Relaxed structures: amorphous Al75Sr15La10 oxynitride with 36% N

A learned potential made each cell by melting and quenching, and DFT then relaxed it at 0 K.

A cell of the glass, with its volume free (Al33La4N19O34Sr7), relaxed in r2SCAN+rVV10:
97
Lattice="10.7145 0 0 0 10.7145 0 0 0 10.7145" pbc="T T T"
O 1.702 9.754 0.217
N 8.646 4.25 0.58
N 3.599 1.508 0.759
Al 7.298 0.353 0.918
O 3.802 8.129 0.859
O 7.988 7.114 1.033
O 0.469 2.62 1.05
Al 5.016 2.447 1.198
N 6.197 9.541 1.203
N 6.795 2.045 1.418
O 2.509 5.134 1.401
La 4.751 5.637 1.649
O 8.969 0.024 1.682
Al 9.963 3.658 1.702
Sr 10.41 8.373 1.802
Al 8.402 5.559 1.918
Al 7.154 8.247 2.156
Al 4.646 8.959 2.28
N 10.185 5.338 2.55
Al 1.317 5.59 2.615
Sr 2.334 2.223 2.709
O 4.611 3.3 2.747
O 5.686 7.545 2.824
O 9.023 2.632 2.948
Al 7.237 3.09 2.914
N 7.057 4.928 3.001
Al 9.432 0.875 3.139
O 1.407 7.305 3.332
O 8.37 8.358 3.388
O 0.388 1.019 3.545
N 3.752 9.404 3.829
O 1.665 4.387 3.941
O 3.697 6.32 4.197
O 6.533 2.268 4.343
Al 2.862 7.842 4.278
O 8.522 0.3 4.491
Al 4.84 2.839 4.467
Sr 10.422 3.203 4.834
La 6.055 6.109 4.943
Sr 10.183 6.696 4.922
Al 8.284 9.182 4.984
Sr 1.669 10.456 5.035
Al 2.771 5.105 5.14
N 3.836 1.466 5.193
Al 4.612 10.4 5.243
O 10.117 9.104 5.321
Al 7.203 0.985 5.435
N 4.229 4.147 5.655
N 6.449 9.994 5.697
O 2.371 8.119 6.02
N 7.95 7.619 6.172
Al 3.325 2.755 6.521
N 1.617 5.514 6.554
N 9.416 4.645 6.699
O 1.41 2.731 6.82
O 5.071 7.575 6.827
N 7.517 1.943 6.907
O 3.94 10.161 6.88
Al 6.569 8.555 7.019
Al 10.264 9.404 7.028
Al 7.797 3.697 7.207
N 6.722 5.168 7.165
O 0.838 10.541 7.187
Al 8.301 6.17 7.287
Al 0.452 4.402 7.392
Al 1.672 7.111 7.379
Al 3.681 8.542 7.369
O 8.855 10.218 7.7
O 0.073 7.848 7.79
Al 0.996 1.362 7.902
O 3.876 3.008 8.175
La 4.752 5.279 8.233
Sr 5.282 0.978 8.321
Al 8.508 1.344 8.29
O 10.172 1.765 8.597
N 2.877 7.555 8.698
O 8.029 3.39 9.017
N 6.728 8.605 8.967
O 0.277 4.441 9.127
N 8.79 6.338 9.119
Al 8.127 9.706 9.237
O 1.928 1.174 9.339
Al 10.223 7.489 9.465
Al 9.297 4.604 9.601
O 4.231 9.937 9.652
N 7.782 0.674 9.863
Al 7.357 7.087 9.985
O 9.498 8.989 10.096
Sr 2.298 3.501 10.218
O 5.651 6.72 10.315
Al 5.274 8.673 10.333
Al 2.99 0.213 10.423
Al 2.335 8.104 10.403
O 0.781 7.236 10.636
La 10.573 0.631 10.65
Al 7.242 3.195 10.678
O 5.496 3.795 10.685

A cell of the glass, with its volume free (Al35La5N20O36Sr6), relaxed in r2SCAN+rVV10:
102
Lattice="11.1547 0 0 0 11.1547 0 0 0 11.1547" pbc="T T T"
Al 3.83 1.586 0.032
N 6.113 5.485 0.04
Al 3.173 7.53 0.04
O 10.694 1.126 0.228
O 0.552 9.951 0.239
O 9.21 5.487 0.316
O 4.715 7.955 0.804
Al 6.648 0.042 0.984
O 2.484 1.088 1.034
Al 7.647 5.858 1.02
N 1.619 7.169 1.024
N 7.376 7.722 1.011
O 5.251 1.163 1.098
Al 1.049 0.177 1.343
Al 0.897 8.747 1.55
Al 9.723 1.313 1.74
N 8.197 0.374 1.88
La 5.615 3.496 1.939
Al 6.032 8.29 2.095
O 10.399 8.444 2.139
O 9.7 2.983 2.263
Sr 10.695 5.825 2.266
O 6.103 10.077 2.336
N 1.83 9.979 2.524
N 7.505 5.046 2.627
O 11.085 0.678 2.728
O 1.477 4.574 2.938
La 3.885 11.103 2.86
Sr 3.012 6.277 3.055
Al 8.517 3.704 3.4
Al 7.579 10.625 3.369
O 7.194 2.61 3.686
N 5.595 7.663 3.747
La 0.516 2.98 3.836
O 4.981 4.947 3.926
Al 6.516 5.966 3.908
Al 9.962 8.566 3.866
Al 0.869 10.739 3.876
N 4.52 2.031 4.124
O 8.227 9.118 4.071
O 1.875 0.931 4.426
N 10.658 6.991 4.55
N 9.673 4.078 4.785
O 6.99 0.249 4.939
Al 6.223 1.9 4.919
N 11.119 9.643 4.944
O 4.211 10.071 5.022
Al 4.595 3.727 5.088
O 2.65 7.66 5.101
Al 4.376 8.28 5.07
Al 3.121 1.744 5.274
Al 9.438 5.864 5.325
N 7.675 6.381 5.258
Al 7.073 8.097 5.291
Al 0.86 7.963 5.375
O 2.866 3.551 5.595
N 5.773 3.071 6.35
N 5.477 7.9 6.486
Al 7.386 10.965 6.638
Al 4.186 10.569 6.708
O 3.27 0.964 6.826
O 7.838 9.201 6.764
O 0.774 2.478 6.888
La 9.598 3.131 6.94
Al 1.939 3.875 7.103
O 9.656 5.673 7.112
O 0.501 7.979 7.139
O 8.715 0.821 7.181
O 1.344 5.449 7.271
La 10.496 10.064 7.275
Sr 7.031 5.818 7.643
N 5.82 10.696 7.628
O 3.165 9.59 7.659
Al 11.109 6.418 7.812
Al 6.263 8.872 7.786
Sr 3.189 7.184 7.87
Al 1.952 1.517 7.983
Al 4.957 3.1 8.048
N 2.841 3.08 8.513
O 5.092 4.78 8.552
N 1.172 0.121 8.841
O 5.919 2.05 9.106
O 9.438 3.616 9.186
O 6.406 7.884 9.226
Al 2.68 10.215 9.219
Al 5.567 0.351 9.257
O 9.674 10.383 9.454
N 10.897 6.539 9.6
Sr 8.406 1.424 9.729
O 3.884 0.307 9.864
O 2.823 8.725 10.035
Al 2.44 3.958 10.17
Al 10.192 4.868 10.159
N 3.047 5.886 10.192
Al 11.106 11.054 10.166
Al 4.703 4.895 10.28
O 6.713 10.89 10.439
Al 1.215 6.187 10.63
O 0.771 4.385 10.714
Al 6.12 7.341 10.874
Sr 9.394 8.385 10.946
N 3.911 3.404 11.149

A cell of the glass, with its volume free (Al33La4N19O34Sr7), relaxed in r2SCAN+rVV10:
97
Lattice="10.9475 0 0 0 10.9475 0 0 0 10.9475" pbc="T T T"
Sr 9.285 9.005 0.045
O 7.995 3.713 0.149
O 1.845 2.64 0.259
N 4.927 3.802 0.456
N 7.768 10.898 0.474
N 2.618 6.535 0.576
Al 0.974 5.875 0.707
Al 5.727 7.692 0.733
O 5.206 9.421 0.729
Sr 9.466 1.585 0.839
Al 4.099 5.432 0.833
Al 3.748 10.422 0.974
N 0.694 0.216 1.178
O 10.56 7.085 1.16
O 7.318 8.168 1.37
Al 6.725 9.955 1.603
Al 1.905 1.524 1.657
N 3.76 1.134 1.903
Al 3.202 7.592 1.911
Al 4.41 2.97 2.051
N 4.962 6.761 2.125
O 2.917 9.298 2.096
O 0.558 5.028 2.366
Sr 7.567 3.672 2.515
N 3.365 4.398 2.509
O 8.588 5.799 2.715
Al 10.28 6.262 2.773
Sr 0.614 9.379 2.879
O 1.295 2.451 3.132
O 9.162 1.973 3.208
N 6.175 10.35 3.335
N 5.586 2.595 3.428
Al 1.797 4.19 3.38
Al 4.967 0.862 3.455
Al 4.123 5.741 3.471
O 2.832 7.05 3.574
La 7.046 7.066 3.773
Al 10.803 1.794 3.877
O 8.655 8.943 4.103
N 10.907 7.184 4.199
O 0.26 0.184 4.48
Al 7.464 10.166 4.636
Al 1.589 6.635 4.792
Al 5.743 3.637 4.934
N 5.203 5.452 4.897
O 4.043 0.622 4.989
Al 8.633 2.156 4.965
Sr 3.927 9.143 5.039
O 7.509 3.474 5.248
N 2.033 4.843 5.194
Al 9.683 8 5.228
O 10.324 2.682 5.334
N 8.448 0.428 5.648
O 8.472 6.95 5.904
Al 10.207 10.827 5.915
O 2.198 7.707 5.987
Al 3.756 4.967 6.127
O 6.62 9.46 6.138
O 4.381 3.228 6.152
Sr 1.703 2.122 6.291
Al 4.647 1.473 6.405
O 10.314 9.112 6.493
O 6.3 1.49 6.764
Al 7.214 0.062 7.17
O 0.011 0.767 7.186
Al 8.292 6.756 7.61
Al 2.854 7.519 7.61
N 4.059 8.843 7.639
O 3.66 0.93 7.742
Al 5.878 8.747 7.665
Sr 7.88 3.118 7.777
N 3.682 5.831 7.768
La 0.67 5.314 7.854
O 6.565 7.118 7.981
O 9.086 5.249 8.137
Al 10.782 8.674 8.22
O 1.175 7.522 8.355
O 8.392 0.587 8.517
O 1.699 3.288 8.499
Al 10.18 0.641 8.71
Al 5.292 5.984 8.72
O 9.275 7.788 8.731
N 6.097 10.267 8.657
Al 4.133 10.351 8.662
O 6.28 4.524 8.916
N 10.925 10.058 9.411
O 10.359 2.118 9.629
O 6.207 1.933 9.749
La 3.686 2.353 9.701
Al 7.028 0.367 9.825
Al 0.714 3.219 9.994
N 3.108 10.756 10.199
N 0.165 4.934 10.278
Al 6.385 3.551 10.391
O 5.318 6.565 10.416
La 8.974 5.679 10.498
Al 1.306 10.598 10.502

A cell of the glass, with its volume free (Al33La5N20O34Sr7), relaxed in r2SCAN+rVV10:
99
Lattice="10.8825 0 0 0 10.8825 0 0 0 10.8825" pbc="T T T"
Al 6.125 10.302 0.055
O 7.73 0.106 0.277
O 3.37 7.191 0.384
O 9.258 7.814 0.439
O 10.645 1.586 0.549
Al 7.571 7.201 0.541
O 4.741 2.217 0.591
O 2.515 3.902 0.655
O 5.472 4.687 0.902
Sr 8.05 2.386 1.024
O 2.51 0.572 1.066
O 0.383 9.742 1.236
N 0.684 6.651 1.434
Al 0.813 0.529 1.536
Al 4.06 3.78 1.507
Al 4.098 1.026 1.715
Al 2.486 6.503 1.792
La 4.946 8.116 1.965
N 5.274 10.5 1.968
Sr 8.553 9.693 2.23
N 7.187 7.17 2.348
Al 0.797 8.371 2.32
O 9.525 3.993 2.452
La 0.905 3.466 2.557
N 3.645 5.361 2.681
Sr 9.487 6.36 2.804
N 2.505 8.094 2.827
O 4.007 2.465 2.861
La 6.237 5.26 3.132
O 8.968 1.012 3.245
O 0.856 1.052 3.17
N 7.049 2.935 3.615
O 10.431 8.586 3.569
Al 8.873 3.396 4.009
Al 5.539 10.269 3.953
Al 5.229 2.577 4.192
O 7.306 10.135 4.248
Al 7.455 1.109 4.277
Al 10.397 1.052 4.319
Al 3.349 5.101 4.45
Al 3.014 8.269 4.548
N 4.817 8.668 4.478
O 1.924 4.127 4.6
N 10.404 2.798 4.805
N 5.497 0.955 4.923
O 8.666 5.067 4.935
O 4.699 4.081 4.98
Al 0.057 8.876 5.233
O 3.518 6.592 5.566
N 1.812 9.018 5.677
O 8.18 1.461 5.848
Al 0.916 3.318 5.814
N 10.593 10.733 5.825
O 6.368 6.309 5.887
Al 5.118 7.591 5.926
O 10.177 7.368 6.003
Al 7.398 4.946 6.236
Al 9.915 5.597 6.218
Sr 7.975 8.674 6.171
Al 1.62 10.754 6.24
O 1.693 1.765 6.525
O 6.727 3.437 6.803
N 0.498 4.75 6.873
Al 9.412 0.91 6.965
La 6.306 0.83 7.131
Sr 4.505 4.424 7.386
N 5.627 8.686 7.376
O 3.045 10.733 7.505
N 8.677 4.993 7.62
Sr 1.471 7.073 7.568
O 8.319 10.586 7.699
Al 2.41 1.419 8.153
Al 7.869 3.316 8.239
Al 4.33 9.662 8.238
N 9.516 2.337 8.39
Al 10.504 4.241 8.384
O 8.094 7.668 8.473
N 3.486 2.659 8.863
Al 6.368 7.816 8.895
O 3.397 8.258 8.853
O 1.067 0.65 9.108
O 2.803 5.459 9.053
Al 8.683 6.13 9.074
O 5.434 6.154 9.141
N 6.477 3.082 9.441
O 10.419 5.841 9.408
N 5.05 0.061 9.479
O 0.767 3.433 9.49
O 0.546 8.298 9.626
Al 10.829 1.888 9.701
Al 3.817 6.733 9.673
Sr 9.221 9.686 9.702
Al 4.954 1.967 9.774
Al 2.436 3.883 9.791
Al 6.284 4.769 10.24
La 2.191 9.612 10.411
N 7.82 5.602 10.552
N 6.342 8.45 10.64
Al 10.775 7.037 10.717

A cell of the glass, with its volume free (Al33La4N19O34Sr7), relaxed in r2SCAN+rVV10:
97
Lattice="10.6951 0 0 0 10.6951 0 0 0 10.6951" pbc="T T T"
O 3.546 0.885 0.041
N 0.468 4.612 0.048
O 1.296 9.568 0.084
O 1.011 1.829 0.218
O 5.203 3.6 0.299
Al 9.736 3.619 0.737
Al 4.708 10.359 0.729
N 3.226 5.976 0.781
O 6.369 0.411 0.994
N 6.112 6.697 0.962
O 8.531 4.785 1.408
Al 1.563 5.673 1.426
Al 4.397 7.104 1.643
Al 1.857 8.94 1.634
N 3.803 8.896 1.598
Sr 9.659 0.448 1.73
O 1.131 7.383 1.76
Sr 9.576 6.91 1.91
O 8.502 9.049 2.098
O 9.868 2.869 2.309
La 2.325 2.494 2.412
O 4.406 0.683 2.566
Al 6.464 6.142 2.672
O 7.568 1.888 2.842
Al 8.061 3.608 2.777
N 1.757 10.317 2.889
Al 6.141 0.89 2.995
O 6.525 4.441 2.982
N 1.144 4.788 2.972
Al 3.548 9.945 3.197
O 4.834 6.742 3.386
O 7.734 6.917 3.598
Al 7.754 8.714 3.659
Al 10.617 3.685 3.853
O 6.565 10.006 3.896
O 3.389 3.801 4.047
Al 0.839 0.312 4.299
N 0.844 2.121 4.276
O 9.916 10.262 4.316
O 8.883 4 4.363
Al 2.124 4.967 4.568
O 5.658 1.441 4.81
Al 4.26 7.478 4.937
N 3.997 9.376 4.924
Sr 5.463 4.356 4.987
Sr 8.56 1.562 5.056
O 2.663 6.587 5.24
Al 5.566 10.473 5.449
O 0.408 4.756 5.501
O 8.126 8.519 5.479
Sr 3.269 2.007 5.677
Al 9.753 9.24 5.758
O 1.561 0.13 5.973
La 8.934 5.932 5.999
N 5.562 7.097 6.142
N 10.555 7.714 6.239
Al 2.915 9.751 6.445
O 2.607 4.196 6.575
Al 1.498 7.025 6.608
Al 6.833 8.327 6.737
O 4.838 3.111 7.059
N 6.599 10.129 7.056
N 9.77 10.481 7.143
O 4.063 0.149 7.173
Al 0.95 4.324 7.156
O 6.865 4.626 7.272
Al 0.535 0.933 7.369
N 8.086 2.113 7.395
O 2.387 8.387 7.387
Al 5.951 6.117 7.622
Al 6.453 2.849 7.668
Al 8.146 0.304 7.809
Al 3.744 4.203 7.915
N 0.373 2.746 8.05
N 1.088 5.951 8.094
O 7.25 7.296 8.152
Al 5.346 10.693 8.357
Al 9.209 3.004 8.539
O 9.209 4.804 8.525
O 1.502 0.175 8.6
La 0.06 8.783 8.693
N 4.691 5.555 8.813
N 5.878 1.651 9.097
Al 10.483 5.728 9.38
Sr 3.482 7.703 9.446
N 3.066 3.404 9.464
O 8.198 10.627 9.56
Al 1.269 3.189 9.749
O 5.076 9.602 9.747
Al 4.443 2.293 10.046
O 9.677 7.185 10.046
Al 1.873 0.447 10.257
Al 7.284 1.303 10.319
N 8.589 2.659 10.318
La 7.086 4.986 10.269
Al 4.004 4.801 10.405
Sr 7.334 8.591 10.54

A cell of the glass, with its volume free (Al35La5N20O36Sr6), relaxed in r2SCAN+rVV10:
102
Lattice="10.9534 0 0 0 10.9534 0 0 0 10.9534" pbc="T T T"
N 7.847 5.992 0.043
N 1.313 8.863 0.145
Al 2.142 1.553 0.243
O 8.781 8.826 0.245
O 10.623 4.564 0.314
Al 7.745 2.561 0.577
N 1.947 3.474 0.618
Al 7.449 7.804 0.587
O 7.823 0.648 0.743
O 3.653 1.051 0.926
La 4.601 3.301 0.919
Sr 10.486 7.273 1.04
O 0.807 1.22 1.364
Al 0.109 2.949 1.39
N 4.097 7.996 1.599
Al 2.233 8.462 1.642
N 9.286 2.573 1.822
N 6.819 3.689 1.844
Al 7.341 5.419 1.751
Al 1.879 4.752 2.19
N 1.735 6.673 2.313
Al 8.633 0.935 2.393
N 6.981 7.267 2.369
O 9.734 10.563 2.51
N 3.688 4.75 2.619
Al 3.566 6.535 2.644
Al 0.48 10.931 2.623
O 8.828 5.458 2.775
O 1.798 9.73 2.774
O 4.979 2.061 2.867
Al 5.457 8.208 2.938
N 0.447 3.891 3.046
Al 9.455 3.851 3.19
O 9.946 7.806 3.399
La 3.506 0.501 3.501
Al 6.443 2.782 3.464
Al 8.424 7 3.606
O 5.649 9.815 3.56
N 7.537 1.204 3.997
O 4.444 7.191 4.087
N 0.731 0.858 4.18
Al 1.082 2.635 4.223
Al 4.006 4.14 4.303
O 2.87 2.724 4.504
O 5.746 3.919 4.689
La 0.791 6.992 4.666
Sr 9.237 9.776 4.69
Al 6.34 10.89 4.759
N 8.814 3.608 4.896
O 8.031 7.169 5.303
O 4.944 0.737 5.422
Al 8.308 1.995 5.606
N 3.036 5.105 5.652
Al 3.799 6.788 5.725
Al 0.323 0.976 5.952
Al 10.164 4.06 6.015
O 0.014 8.857 6.019
N 0.676 2.884 6.054
O 2.669 8.126 6.123
Al 2.464 3.405 6.248
O 7.162 10.122 6.17
La 7.009 5.299 6.257
N 10.641 5.87 6.417
N 9.495 0.803 6.545
Al 1.517 9.258 6.836
O 1.692 0.098 6.857
O 5.089 6.624 6.864
Al 5.082 1.517 7.004
N 6.979 1.927 7.233
Al 7.903 0.257 7.415
N 3.57 2.555 7.434
La 9.438 7.758 7.578
O 9.436 3.921 7.668
Sr 5.614 8.794 7.82
Al 10.776 5.088 8.044
O 4.509 0.182 8.135
Al 2.85 0.942 8.101
O 7.389 7.022 8.288
Sr 3.805 5.069 8.38
O 6.447 4.526 8.518
O 1.085 8.884 8.52
Sr 10.556 2.001 8.739
O 1.069 4.083 8.739
Al 7.108 2.938 8.84
O 7.654 10.47 8.989
O 10.053 6.119 9.264
Al 6.674 5.975 9.53
O 3.735 8.253 9.458
N 1.823 0.8 9.585
Al 2.04 7.916 9.719
Al 0.85 10.206 9.929
O 10.181 10.844 9.9
O 8.54 3.278 10.016
O 2.009 6.192 9.987
O 6.274 2.307 10.293
Al 9.184 4.947 10.306
Al 1.256 4.672 10.368
O 5.09 5.957 10.354
Al 8.626 10.418 10.511
Sr 5.345 10.941 10.485
O 6.134 8.503 10.639
Al 4.632 7.607 10.822
